Relaxed structures: R-3m Bi(0001) on I41/a SrMoO4(001)

5 cells of Bi(0001) on 3 of SrMoO4(001), with [10-10] along [110]; the film is strained by +1.1% and −2.7% in the plane and +1.4% along its normal. The learned potential PET-MAD placed the film on the substrate, for up to three pairs of terminations. DFT then relaxed up to 6 Å on each side of the interface, with the rest of the substrate held and the rest of the film rigid, and the same atoms of each slab alone.

The interface (Bi30Mo21O84Sr21), relaxed in r2SCAN+rVV10:
156
Lattice="5.3917 5.3917 0 -10.7834 5.3917 0 0 0 46.08" pbc="T T F"
O -0.838 1.185 6.904
O -4.559 4.214 6.902
O 0.833 4.214 6.902
O -6.23 6.576 6.904
O -0.838 6.576 6.904
O -4.559 9.606 6.902
Mo -0.003 0.002 7.891
Sr -2.7 2.696 7.872
Sr 2.691 2.696 7.872
Mo -5.395 5.394 7.891
Mo -0.003 5.394 7.891
Sr -2.7 8.088 7.872
O -6.684 4.542 8.811
O -1.292 4.542 8.811
O 4.1 4.542 8.811
O -9.496 6.241 8.812
O -4.104 6.241 8.812
O 1.288 6.241 8.812
O -1.272 1.903 9.83
O -4.122 3.488 9.831
O 1.27 3.488 9.831
O -6.663 7.295 9.83
O -1.272 7.295 9.83
O -4.122 8.88 9.831
Mo -0.001 2.695 10.789
Sr -8.09 5.392 10.797
Sr -2.698 5.392 10.797
Sr 2.694 5.392 10.797
Mo -5.393 8.087 10.789
Mo -0.001 8.087 10.789
O 0.76 1.437 11.777
O -6.153 3.954 11.777
O -0.762 3.954 11.777
O -4.631 6.829 11.777
O 0.76 6.829 11.777
O -6.153 9.346 11.777
O -1.934 1.424 12.799
O -3.457 3.968 12.799
O 1.934 3.968 12.799
O -7.326 6.816 12.799
O -1.934 6.816 12.799
O -3.457 9.359 12.799
Sr 0 0 13.779
Mo -2.696 2.696 13.779
Mo 2.696 2.696 13.779
Sr -5.392 5.392 13.779
Sr 0 5.392 13.779
Mo -2.696 8.088 13.779
O 1.424 1.935 14.759
O -6.816 3.457 14.759
O -1.424 3.457 14.759
O -3.968 7.326 14.759
O 1.424 7.326 14.759
O -6.816 8.849 14.759
O -1.424 0.761 15.772
O -3.968 4.63 15.772
O 1.424 4.63 15.772
O -6.816 6.153 15.772
O -1.424 6.153 15.772
O -3.968 10.022 15.772
Sr -5.392 2.696 16.752
Sr 0 2.696 16.752
Mo -8.087 5.392 16.752
Mo -2.696 5.392 16.752
Mo 2.696 5.392 16.752
Sr -5.392 8.088 16.752
O -7.326 4.12 17.732
O -1.935 4.12 17.732
O 3.457 4.12 17.732
O -8.849 6.663 17.732
O -3.457 6.663 17.732
O 1.934 6.663 17.732
O -0.761 1.272 18.745
O -4.63 4.12 18.745
O 0.761 4.12 18.745
O -6.153 6.663 18.745
O -0.761 6.663 18.745
O -4.63 9.512 18.745
Mo 0 0 19.725
Sr -2.696 2.696 19.725
Sr 2.696 2.696 19.725
Mo -5.392 5.392 19.725
Mo 0 5.392 19.725
Sr -2.696 8.088 19.725
O -6.663 4.63 20.705
O -1.272 4.63 20.705
O 4.12 4.63 20.705
O -9.512 6.153 20.705
O -4.12 6.153 20.705
O 1.272 6.153 20.705
O -1.243 1.935 21.729
O -4.141 3.46 21.718
O 1.252 3.463 21.725
O -6.646 7.32 21.723
O -1.251 7.323 21.718
O -4.147 8.847 21.728
Mo -5.391 2.695 22.713
Mo 0.005 2.701 22.725
Sr -8.095 5.378 22.692
Sr -2.696 5.392 22.693
Sr 2.703 5.404 22.694
Mo -5.398 8.081 22.723
O 0.808 1.436 23.691
O -6.195 3.956 23.677
O -0.804 3.963 23.683
O -4.591 6.819 23.681
O 0.801 6.823 23.674
O -6.198 9.346 23.689
O -3.553 3.988 24.642
O 1.833 3.996 24.624
O -7.228 6.783 24.623
O -1.838 1.41 24.674
O -1.846 6.79 24.651
O -3.547 9.376 24.676
Mo -8.088 8.085 25.515
Mo -2.691 2.715 25.574
Sr -5.402 5.369 25.635
Sr 0.005 5.41 25.635
Mo -2.705 8.068 25.58
Sr -10.782 5.391 25.656
O -6.922 8.897 26.545
O 1.537 1.884 26.554
O -6.92 3.479 26.602
O -1.526 3.557 26.58
O -3.885 7.236 26.575
O 1.525 7.295 26.586
Bi -1.54 1.573 29.252
Bi -4.838 4.859 29.254
Bi -0.524 5.93 29.256
Bi -3.798 9.248 29.254
Bi -8.035 8.133 29.365
Bi -4.059 2.351 30.826
Bi -3.031 6.721 30.824
Bi 0.201 3.446 30.91
Bi -7.32 5.59 30.918
Bi -6.219 9.945 30.994
Bi 1.001 1.004 33.382
Bi -2.234 4.244 33.374
Bi 2.076 5.318 33.381
Bi -5.467 7.473 33.381
Bi -1.15 8.555 33.373
Bi -1.489 1.749 34.996
Bi 2.824 2.827 34.996
Bi -4.724 4.984 34.996
Bi -0.411 6.062 34.996
Bi -3.646 9.297 34.996
Bi -3.954 2.519 37.56
Bi 0.359 3.598 37.56
Bi 4.673 4.676 37.56
Bi -7.189 5.755 37.56
Bi -2.876 6.833 37.56
Bi 1.104 1.106 39.179
Bi -6.444 3.263 39.179
Bi -2.131 4.341 39.179
Bi 2.182 5.419 39.179
Bi -5.366 7.576 39.179

The strained slab of R-3m Bi(0001) alone (Bi30), relaxed in r2SCAN+rVV10:
30
Lattice="5.3917 5.3917 0 -10.7834 5.3917 0 0 0 23.04" pbc="T T F"
Bi -1.587 1.639 6.559
Bi -4.822 4.873 6.559
Bi -0.509 5.952 6.559
Bi -8.057 8.108 6.559
Bi -3.744 9.186 6.559
Bi -4.08 2.382 8.19
Bi 0.234 3.46 8.19
Bi -7.316 5.617 8.19
Bi -3.001 6.695 8.19
Bi -6.237 9.93 8.19
Bi -2.238 4.23 10.698
Bi 2.076 5.309 10.699
Bi -9.786 6.387 10.699
Bi -5.473 7.465 10.698
Bi -1.159 8.544 10.698
Bi -1.493 1.739 12.317
Bi -4.728 4.974 12.317
Bi -0.415 6.053 12.317
Bi -7.963 8.209 12.317
Bi -3.65 9.287 12.317
Bi -3.958 2.51 14.88
Bi 0.355 3.588 14.88
Bi -7.193 5.745 14.88
Bi -2.88 6.823 14.88
Bi -6.115 10.058 14.88
Bi -6.449 3.253 16.5
Bi -2.135 4.331 16.5
Bi 2.178 5.409 16.5
Bi -9.684 6.488 16.5
Bi -5.37 7.566 16.5
